Relaxed structures: P63mc Ru7B3(0001) on Pnma ThSe2(001)

2 cells of Ru7B3(0001) on 3 of ThSe2(001), with [11-20] along [100]; the film is strained by +3.0% and +2.1% in the plane and −2.0% along its normal. The learned potential PET-MAD placed the film on the substrate, for up to three pairs of terminations. DFT then relaxed up to 6 Å on each side of the interface, with the rest of the substrate held and the rest of the film rigid, and the same atoms of each slab alone.

The interface (30 B, 70 Ru, 60 Se and 30 Th atoms), relaxed in r2SCAN+rVV10:
190
Lattice="0 7.6107 0 -13.2972 0 0 0 0 48" pbc="T T F"
Se -9.97 3.442 7.386
Se -5.538 3.442 7.386
Se -1.105 3.442 7.386
Th -12.189 1.973 8.43
Th -7.757 1.973 8.43
Th -3.324 1.973 8.43
Se -12.185 6.498 8.401
Se -7.753 6.498 8.401
Se -3.32 6.498 8.401
Se -9.971 1.009 10.022
Se -5.539 1.009 10.022
Se -1.106 1.009 10.022
Th -9.967 5.761 10.26
Th -5.535 5.761 10.26
Th -1.102 5.761 10.26
Se -12.184 3.664 10.793
Se -7.751 3.664 10.793
Se -3.319 3.664 10.793
Se -12.191 7.392 12.358
Se -7.759 7.392 12.358
Se -3.326 7.392 12.358
Th -9.973 1.916 12.749
Th -5.54 1.916 12.749
Th -1.108 1.916 12.749
Se -9.973 4.873 13.212
Se -5.54 4.873 13.212
Se -1.108 4.873 13.212
Se -12.189 2.737 14.489
Se -7.757 2.737 14.489
Se -3.324 2.737 14.489
Th -12.189 5.694 14.952
Th -7.757 5.694 14.952
Th -3.324 5.694 14.952
Se -9.973 0.219 15.343
Se -5.54 0.219 15.343
Se -1.108 0.219 15.343
Se -9.973 4.024 16.901
Se -5.54 4.024 16.901
Se -1.108 4.024 16.901
Th -12.189 1.889 17.292
Th -7.757 1.889 17.292
Th -3.324 1.889 17.292
Se -12.189 6.543 17.755
Se -7.757 6.543 17.755
Se -3.324 6.543 17.755
Se -9.973 1.068 19.032
Se -5.54 1.068 19.032
Se -1.108 1.068 19.032
Th -9.973 5.722 19.494
Th -5.54 5.722 19.494
Th -1.108 5.722 19.494
Se -12.189 3.587 19.886
Se -7.757 3.587 19.886
Se -3.324 3.587 19.886
Se -12.189 7.392 21.443
Se -7.757 7.392 21.443
Se -3.324 7.392 21.443
Th -9.973 1.916 21.835
Th -5.54 1.916 21.835
Th -1.108 1.916 21.835
Se -9.973 4.873 22.297
Se -5.54 4.873 22.297
Se -1.108 4.873 22.297
Se -12.189 2.737 23.575
Se -7.757 2.737 23.575
Se -3.324 2.737 23.575
Th -12.189 5.694 24.037
Th -7.757 5.694 24.037
Th -3.324 5.694 24.037
Se -5.536 0.23 24.366
Se -1.199 0.21 24.429
Se -9.874 0.216 24.493
Se -9.961 4.019 25.831
Se -1.054 4.083 25.901
Se -5.51 3.767 26.077
Th -7.746 1.796 26.325
Th -3.17 1.826 26.27
Th -12.107 2.009 26.53
Se -12.23 6.734 26.704
Se -7.369 6.58 26.836
Se -3.635 6.682 26.929
Th -9.877 5.886 28.12
Se -9.87 1.193 28.348
Se -1.007 1.259 28.258
Th -1.177 5.917 28.392
Se -3.363 3.595 28.611
Se -7.742 3.732 28.7
Th -5.489 5.569 29.029
Se -12.208 4.097 29.125
Se -6.067 1.02 29.259
Ru -8.837 0.059 30.542
Ru -1.927 1.006 30.601
Ru -4.409 2.304 30.553
Ru -11.197 6.029 30.629
Ru -2.035 3.784 30.675
Ru -8.633 4.855 30.681
Ru -7.359 2.511 30.84
Ru -0.632 6.198 31.021
Ru -5.792 0.004 31.543
B -10.57 0.253 31.648
Ru -12.541 3.818 31.619
Ru -3.394 6.157 31.634
B -3.688 0.662 31.689
Ru -12.595 0.865 31.711
Ru -10.001 2.37 31.684
B -0.867 2.385 31.736
B -3.88 4.053 31.701
Ru -5.939 4.778 31.705
B -7.528 6.351 31.651
B -10.415 4.472 31.791
Ru -9.479 6.233 32.834
Ru -1.541 0.07 32.925
Ru -8.1 0.899 32.892
Ru -5.536 2.387 32.9
Ru -2.85 2.368 32.899
Ru -8.153 3.889 32.967
Ru -1.505 4.685 32.955
Ru -12.155 6.168 32.978
Ru -4.232 0.018 33.753
Ru -10.863 0.936 33.785
Ru -0.064 2.385 33.798
Ru -10.898 3.787 33.795
Ru -4.235 4.756 33.792
Ru -6.714 6.236 33.76
B -12.968 0.239 34.02
B -9.193 2.355 34.039
B -6.291 0.762 34.075
B -6.314 4.041 34.056
B -12.977 4.533 34.084
B -2.555 6.178 34.08
Ru -8.638 -0.001 35.209
Ru -2.025 0.968 35.23
Ru -7.275 2.397 35.19
Ru -4.49 2.375 35.213
Ru -2.011 3.794 35.238
Ru -8.68 4.788 35.248
Ru -11.112 6.185 35.244
Ru -0.605 6.199 35.21
Ru -12.531 0.963 36.045
Ru -10.058 2.387 36.034
Ru -12.513 3.784 36.035
Ru -5.882 4.769 36.045
Ru -3.409 6.193 36.034
Ru -5.864 7.59 36.035
B -10.444 0.224 36.369
B -3.795 0.735 36.385
B -0.921 2.386 36.38
B -3.795 4.03 36.369
B -10.443 4.54 36.385
B -7.57 6.192 36.38
Ru -1.476 0.044 37.519
Ru -8.113 0.927 37.518
Ru -5.56 2.382 37.515
Ru -8.124 3.849 37.519
Ru -1.464 4.732 37.518
Ru -12.208 6.188 37.515
Ru -2.84 2.391 37.551
Ru -9.489 6.197 37.551
Ru -4.216 0.012 38.356
Ru -10.864 0.95 38.35
Ru -0.081 2.387 38.353
Ru -10.865 3.817 38.356
Ru -4.216 4.755 38.35
Ru -6.729 6.192 38.353
B -12.96 0.225 38.592
B -6.309 0.742 38.603
B -9.178 2.382 38.612
B -6.311 4.03 38.592
B -12.958 4.547 38.603
B -2.529 6.188 38.612
Ru -7.262 2.387 39.782
Ru -0.614 6.192 39.782
Ru -8.615 0.07 39.904
Ru -1.966 0.894 39.912
Ru -4.577 2.386 39.902
Ru -1.966 3.875 39.904
Ru -8.614 4.7 39.912
Ru -11.226 6.191 39.902
Ru -5.881 0.009 40.458
Ru -12.531 0.954 40.452
Ru -10.036 2.385 40.459
Ru -12.53 3.814 40.458
Ru -5.882 4.759 40.452
Ru -3.387 6.191 40.459
B -10.502 0.329 40.642
B -3.853 0.636 40.642
B -0.79 2.384 40.645
B -3.853 4.134 40.642
B -10.501 4.442 40.642
B -7.438 6.189 40.645

The strained slab of P63mc Ru7B3(0001) alone (30 B and 70 Ru atoms), relaxed in r2SCAN+rVV10:
100
Lattice="0 7.6107 0 -13.2972 0 0 0 0 23.04" pbc="T T F"
Ru -8.637 0.002 6.537
Ru -1.988 0.952 6.537
Ru -4.498 2.38 6.531
Ru -1.989 3.807 6.538
Ru -8.636 4.757 6.537
Ru -11.147 6.186 6.531
Ru -7.242 2.381 6.858
Ru -0.593 6.186 6.858
B -10.472 0.29 7.49
B -3.823 0.665 7.487
B -0.82 2.38 7.494
B -3.823 4.096 7.49
B -10.471 4.471 7.487
B -7.468 6.186 7.494
Ru -5.873 0.012 7.561
Ru -12.523 0.941 7.564
Ru -10.028 2.38 7.564
Ru -12.521 3.817 7.561
Ru -5.874 4.747 7.564
Ru -3.379 6.186 7.564
Ru -2.826 2.381 8.706
Ru -9.475 6.186 8.706
Ru -1.475 0.085 8.791
Ru -8.121 0.871 8.79
Ru -5.49 2.379 8.792
Ru -8.124 3.89 8.791
Ru -1.472 4.676 8.79
Ru -12.139 6.184 8.792
Ru -4.203 0.015 9.68
Ru -10.851 0.937 9.685
Ru -0.059 2.379 9.687
Ru -10.851 3.82 9.68
Ru -4.202 4.742 9.685
Ru -6.708 6.184 9.687
B -12.938 0.227 9.894
B -6.289 0.728 9.9
B -9.178 2.379 9.901
B -6.289 4.032 9.894
B -12.938 4.533 9.9
B -2.529 6.185 9.901
Ru -0.607 6.189 11.05
Ru -2.003 0.965 11.086
Ru -7.255 2.383 11.05
Ru -4.463 2.376 11.093
Ru -1.997 3.802 11.086
Ru -8.652 4.771 11.086
Ru -11.111 6.182 11.092
Ru -8.646 7.607 11.086
Ru -12.514 0.962 11.904
Ru -10.041 2.386 11.893
Ru -12.496 3.783 11.894
Ru -5.865 4.768 11.904
Ru -3.392 6.192 11.893
Ru -5.847 7.589 11.894
B -10.427 0.223 12.228
B -3.778 0.734 12.244
B -0.904 2.385 12.239
B -3.778 4.029 12.228
B -10.426 4.539 12.244
B -7.553 6.191 12.239
Ru -1.459 0.043 13.378
Ru -8.096 0.926 13.376
Ru -5.543 2.381 13.374
Ru -2.824 2.39 13.41
Ru -8.108 3.848 13.378
Ru -1.447 4.731 13.376
Ru -12.192 6.187 13.374
Ru -9.472 6.196 13.41
Ru -4.2 0.011 14.215
Ru -10.847 0.949 14.209
Ru -0.064 2.386 14.212
Ru -10.848 3.816 14.215
Ru -4.199 4.754 14.209
Ru -6.712 6.191 14.212
B -12.943 0.224 14.451
B -6.293 0.741 14.462
B -9.161 2.382 14.471
B -6.295 4.029 14.451
B -12.941 4.546 14.462
B -2.512 6.187 14.471
Ru -7.245 2.386 15.641
Ru -0.597 6.191 15.641
Ru -8.598 0.069 15.764
Ru -1.949 0.894 15.77
Ru -4.56 2.385 15.761
Ru -1.949 3.874 15.764
Ru -8.598 4.699 15.77
Ru -11.209 6.19 15.761
Ru -5.864 0.008 16.317
Ru -12.514 0.953 16.311
Ru -10.019 2.384 16.318
Ru -12.513 3.813 16.317
Ru -5.865 4.758 16.311
Ru -3.37 6.19 16.318
B -10.485 0.328 16.501
B -3.836 0.636 16.501
B -0.773 2.383 16.504
B -3.837 4.133 16.501
B -10.485 4.441 16.501
B -7.421 6.189 16.504

The interface (30 B, 70 Ru, 60 Se and 30 Th atoms), relaxed in r2SCAN+rVV10:
190
Lattice="0 7.6107 0 -13.2972 0 0 0 0 48" pbc="T T F"
Se -9.97 3.442 7.344
Se -5.538 3.442 7.344
Se -1.105 3.442 7.344
Th -12.189 1.973 8.388
Th -7.757 1.973 8.388
Th -3.324 1.973 8.388
Se -12.185 6.498 8.359
Se -7.753 6.498 8.359
Se -3.32 6.498 8.359
Se -9.971 1.009 9.981
Se -5.539 1.009 9.981
Se -1.106 1.009 9.981
Th -9.967 5.761 10.218
Th -5.535 5.761 10.218
Th -1.102 5.761 10.218
Se -12.184 3.664 10.751
Se -7.751 3.664 10.751
Se -3.319 3.664 10.751
Se -12.191 7.392 12.316
Se -7.759 7.392 12.316
Se -3.326 7.392 12.316
Th -9.973 1.916 12.708
Th -5.54 1.916 12.708
Th -1.108 1.916 12.708
Se -9.973 4.873 13.17
Se -5.54 4.873 13.17
Se -1.108 4.873 13.17
Se -12.189 2.737 14.447
Se -7.757 2.737 14.447
Se -3.324 2.737 14.447
Th -12.189 5.694 14.91
Th -7.757 5.694 14.91
Th -3.324 5.694 14.91
Se -9.973 0.219 15.301
Se -5.54 0.219 15.301
Se -1.108 0.219 15.301
Se -9.973 4.024 16.859
Se -5.54 4.024 16.859
Se -1.108 4.024 16.859
Th -12.189 1.889 17.25
Th -7.757 1.889 17.25
Th -3.324 1.889 17.25
Se -12.189 6.543 17.713
Se -7.757 6.543 17.713
Se -3.324 6.543 17.713
Se -9.973 1.068 18.99
Se -5.54 1.068 18.99
Se -1.108 1.068 18.99
Th -9.973 5.722 19.453
Th -5.54 5.722 19.453
Th -1.108 5.722 19.453
Se -12.189 3.587 19.844
Se -7.757 3.587 19.844
Se -3.324 3.587 19.844
Se -12.189 7.392 21.402
Se -7.757 7.392 21.402
Se -3.324 7.392 21.402
Th -9.973 1.916 21.793
Th -5.54 1.916 21.793
Th -1.108 1.916 21.793
Se -9.973 4.873 22.255
Se -5.54 4.873 22.255
Se -1.108 4.873 22.255
Se -12.189 2.737 23.533
Se -7.757 2.737 23.533
Se -3.324 2.737 23.533
Th -12.189 5.694 23.995
Th -7.757 5.694 23.995
Th -3.324 5.694 23.995
Se -10.03 0.237 24.356
Se -1.052 0.248 24.353
Se -5.531 0.223 24.453
Se -9.9 4.086 25.884
Se -5.515 4.073 25.873
Se -1.195 4.054 25.96
Th -12.177 1.786 26.261
Th -7.757 1.99 26.353
Th -3.291 1.966 26.358
Se -7.933 6.71 26.72
Se -3.08 6.738 26.731
Se -12.242 6.583 26.855
Th -5.521 6.06 28.112
Se -9.9 1.211 28.203
Se -5.597 1.364 28.278
Se -1.088 1.377 28.269
Se -12.014 3.742 28.478
Th -9.962 5.85 28.647
Th -1.114 6.123 28.859
Se -7.905 3.784 29.003
Se -3.301 4.203 29.075
Ru -10.901 2.271 30.203
Ru -0.02 1.13 30.524
Ru -13.053 3.844 30.649
Ru -6.715 5.205 30.6
B -11.274 0.293 30.731
Ru -6.303 0.281 30.661
B -4.176 0.596 30.739
B -4.828 4.001 30.726
Ru -4.087 6.132 30.669
B -8.166 6.771 30.743
B -1.753 2.336 31.044
B -11.134 4.734 30.98
Ru -9.069 3.87 31.317
Ru -2.164 4.42 31.419
Ru -2.243 0.245 31.612
Ru -8.77 1.137 31.612
Ru -6.494 2.808 31.559
Ru -12.754 6.382 31.556
Ru -10.059 6.431 31.66
Ru -3.834 2.39 31.772
Ru -11.511 1.094 32.676
Ru -11.543 3.818 32.742
B -0.393 4.663 32.745
Ru -7.397 6.505 32.737
Ru -4.809 0.003 32.792
B -0.314 0.296 32.822
B -6.79 0.983 32.786
Ru -0.611 2.475 32.753
B -7.269 4.309 32.827
Ru -4.995 4.766 32.751
B -3.184 6.07 32.763
B -9.806 2.581 32.88
Ru -5.344 2.447 33.893
Ru -2.655 3.987 33.941
Ru -9.238 4.774 33.87
Ru -1.286 6.29 33.877
Ru -9.307 0.202 33.97
Ru -2.624 0.984 34
Ru -7.951 2.411 33.985
Ru -11.875 6.29 33.978
Ru -6.538 0.117 34.911
Ru -13.196 1.034 34.88
Ru -10.677 2.481 34.911
Ru -13.204 3.964 34.866
Ru -6.591 4.891 34.859
Ru -4.025 6.248 34.893
B -11.125 0.316 35.103
B -4.45 0.828 35.081
B -1.59 2.517 35.087
B -4.505 4.096 35.072
B -11.091 4.641 35.076
B -8.259 6.306 35.083
Ru -3.5 2.488 36.24
Ru -10.149 6.293 36.24
Ru -2.094 0.079 36.274
Ru -8.747 1.089 36.275
Ru -6.298 2.487 36.273
Ru -8.743 3.884 36.274
Ru -2.098 4.894 36.275
Ru -12.946 6.292 36.273
Ru -4.887 0.104 37.077
Ru -11.534 1.068 37.083
Ru -0.729 2.486 37.079
Ru -11.535 3.909 37.077
Ru -4.885 4.873 37.083
Ru -7.378 6.292 37.079
B -0.3 0.362 37.455
B -6.95 0.807 37.453
B -9.886 2.492 37.463
B -6.949 4.167 37.455
B -0.301 4.612 37.453
B -3.237 6.297 37.463
Ru -7.93 2.486 38.511
Ru -1.281 6.291 38.511
Ru -9.385 0 38.562
Ru -2.735 1.168 38.56
Ru -5.03 2.485 38.557
Ru -2.737 3.806 38.562
Ru -9.384 4.974 38.56
Ru -11.679 6.29 38.557
Ru -6.543 0.099 39.401
Ru -13.188 1.069 39.396
Ru -10.709 2.488 39.405
Ru -13.191 3.905 39.401
Ru -6.54 4.874 39.396
Ru -4.06 6.293 39.405
B -11.168 0.41 39.993
B -4.514 0.759 39.989
B -1.488 2.485 39.998
B -4.52 4.215 39.993
B -11.162 4.564 39.989
B -8.136 6.29 39.998
Ru -8.675 1.188 40.648
Ru -6.416 2.489 40.646
Ru -8.673 3.784 40.648
Ru -2.026 4.993 40.648
Ru -13.064 6.294 40.646
Ru -2.025 7.589 40.648
Ru -3.505 2.485 40.713
Ru -10.154 6.29 40.713

The strained slab of P63mc Ru7B3(0001) alone (30 B and 70 Ru atoms), relaxed in r2SCAN+rVV10:
100
Lattice="0 7.6107 0 -13.2972 0 0 0 0 23.04" pbc="T T F"
Ru -6.486 0.109 6.538
Ru -13.133 1.206 6.538
Ru -10.786 2.56 6.533
Ru -13.134 3.914 6.538
Ru -6.484 5.011 6.538
Ru -4.138 6.365 6.533
B -11.102 0.415 6.58
B -4.455 0.898 6.58
B -1.545 2.559 6.579
B -4.454 4.22 6.58
B -11.103 4.704 6.58
B -8.193 6.365 6.579
Ru -2.214 0.393 7.292
Ru -8.865 0.919 7.291
Ru -5.969 2.56 7.284
Ru -8.863 4.199 7.292
Ru -2.216 4.725 7.291
Ru -12.618 6.365 7.284
Ru -3.475 2.559 7.587
Ru -10.124 6.364 7.587
B -0.329 0.355 8.493
B -6.978 0.957 8.493
B -9.784 2.559 8.497
B -6.978 4.161 8.493
B -0.329 4.763 8.493
B -3.135 6.364 8.497
Ru -4.873 0.175 8.588
Ru -11.523 1.139 8.588
Ru -0.716 2.558 8.584
Ru -11.522 3.98 8.588
Ru -4.874 4.944 8.588
Ru -7.364 6.364 8.584
Ru -9.256 0.276 9.745
Ru -2.606 1.035 9.745
Ru -7.922 2.559 9.654
Ru -5.251 2.559 9.746
Ru -2.607 4.082 9.745
Ru -9.255 4.84 9.745
Ru -11.9 6.365 9.746
Ru -1.274 6.364 9.654
Ru -6.556 0.22 10.663
Ru -13.202 1.093 10.664
Ru -10.64 2.558 10.673
Ru -13.205 4.026 10.663
Ru -6.553 4.899 10.664
Ru -3.992 6.364 10.673
B -11.087 0.391 10.88
B -4.439 0.922 10.879
B -1.583 2.559 10.876
B -4.439 4.197 10.88
B -11.088 4.727 10.879
B -8.232 6.364 10.876
Ru -3.487 2.559 12.035
Ru -10.135 6.365 12.035
Ru -2.08 0.15 12.069
Ru -8.733 1.16 12.07
Ru -6.284 2.558 12.068
Ru -8.729 3.956 12.069
Ru -2.085 4.965 12.07
Ru -12.932 6.364 12.068
Ru -4.873 0.175 12.872
Ru -11.52 1.139 12.878
Ru -0.716 2.558 12.874
Ru -11.522 3.98 12.872
Ru -4.872 4.945 12.878
Ru -7.364 6.363 12.874
B -0.286 0.433 13.25
B -6.936 0.878 13.249
B -6.935 4.239 13.25
B -0.288 4.684 13.249
B -9.872 2.563 13.258
B -3.224 6.369 13.258
Ru -7.916 2.557 14.306
Ru -1.268 6.362 14.306
Ru -9.372 0.072 14.357
Ru -2.721 1.24 14.355
Ru -5.017 2.556 14.352
Ru -2.723 3.877 14.357
Ru -9.37 5.045 14.355
Ru -11.665 6.362 14.352
Ru -6.529 0.171 15.196
Ru -13.175 1.14 15.191
Ru -10.695 2.559 15.2
Ru -13.177 3.976 15.196
Ru -6.526 4.945 15.191
Ru -4.046 6.364 15.2
B -11.155 0.481 15.788
B -4.5 0.83 15.784
B -1.474 2.556 15.793
B -4.506 4.287 15.788
B -11.148 4.635 15.784
B -8.123 6.362 15.793
Ru -2.011 0.05 16.444
Ru -8.661 1.259 16.443
Ru -6.402 2.56 16.441
Ru -8.66 3.855 16.444
Ru -2.012 5.065 16.443
Ru -13.051 6.365 16.441
Ru -3.491 2.556 16.508
Ru -10.14 6.362 16.508
